Relaxed crystal structures

BeRe2O8 (P-3m1), relaxed in r2SCAN+rVV10:
{"group": "P-3m1", "cell": {"a": 5.363, "c": 5.99}, "sites": [["Be", "1a", 0, 0, 0], ["Re", "2d", "1/3", "2/3", 0.2736], ["O", "2d", "1/3", "2/3", 0.56], ["O", "6i", 0.1583, 0.8417, 0.1767]]}

SrRe2O8 (I4/m), relaxed in r2SCAN+rVV10:
{"group": "I4/m", "cell": {"a": 6.604, "c": 10.013}, "sites": [["Sr", "2a", 0, 0, 0], ["Re", "4d", 0, 0.5, 0.25], ["O", "16i", 0.3045, 0.0843, 0.15]]}

NaReO4 (I41/amd), relaxed in r2SCAN+rVV10:
{"group": "I4_1/amd", "origin": 2, "cell": {"a": 7.293, "c": 6.728}, "sites": [["Na", "4a", 0, 0.75, 0.125], ["Re", "4b", 0, 0.25, 0.375], ["O", "16h", 0, 0.4419, 0.2244]]}
